Orthorhombic Sc7V2Te2 from first principles

This crystal was derived from Sc7Ni2Te2 (Imm2; itself a constructed crystal) by replacing Ni by V.

The geometry is from PBEsol (our DFT code, 420 eV cutoff) under symmetry constraints. Single-point runs followed with r2SCAN (VASP). Values from the machine-learned potential PET-OMat-S follow a separate relaxation.

Computing times, on virtual CPUs of a shared AMD EPYC server
Method | k-points | One run
PBEsol (our DFT code) | 9×9×9 | 1.7 min on 12 CPUs
r2SCAN (VASP) | 9×9×9 | not given
PET-OMat-S | n/a | under 1 s on 1 CPU
One run is the wall time to compute the 11-atom cell from scratch, at fixed geometry with those k-points, plus any analysis of its bands, orbitals and charges, which differs between methods.

The density of states is a broadened average over interpolated bands, and can be 20% or more from the value at the Fermi level itself. Bulk Sc7V2Te2 was computed with parallel spins. At its relaxed geometry under PBEsol, the lower of two antiparallel starts ends within 15 meV per magnetic atom, so the true order is left open.

The crystal is orthorhombic (Imm2). Its primitive cell in fractional coordinates:
a, b, c = 3.72, 8.754, 8.754 Å; α, β, γ = 119.28°, 77.73°, 102.27°
Sc 0 0.9963 0.9963
Sc 0.8686 0.4496 0.7123
Sc 0.1314 0.7123 0.4496
Sc 0.6828 0.04 0.6744
Sc 0.3172 0.6744 0.04
Sc 0.6488 0.4053 0.1076
Sc 0.3512 0.1076 0.4053
V 0.7734 0.8343 0.2876
V 0.2266 0.2876 0.8343
Te 0 0.3303 0.3303
Te 0.5 0.7307 0.7307

Property | Method and value
Formation energy (eV/atom) | PBEsol gives −0.281, PET-OMat-S gives −0.279
Spin moment per atom (μB) | PBEsol gives 0.39, r2SCAN gives 0.46
Volume per atom (Å³) | PBEsol gives 21.91, PET-OMat-S gives 22.88
Bulk modulus (GPa) | PET-OMat-S gives 62
Density of states within 0.4 eV of E_F (states/eV per atom) | PBEsol gives 1.13, r2SCAN gives 0.76

It has no band gap in PBEsol, and the states at the Fermi level are mainly Sc d and V d.

At 0 K, PET-OMat-S finds no imaginary vibration in a supercell of 22 atoms.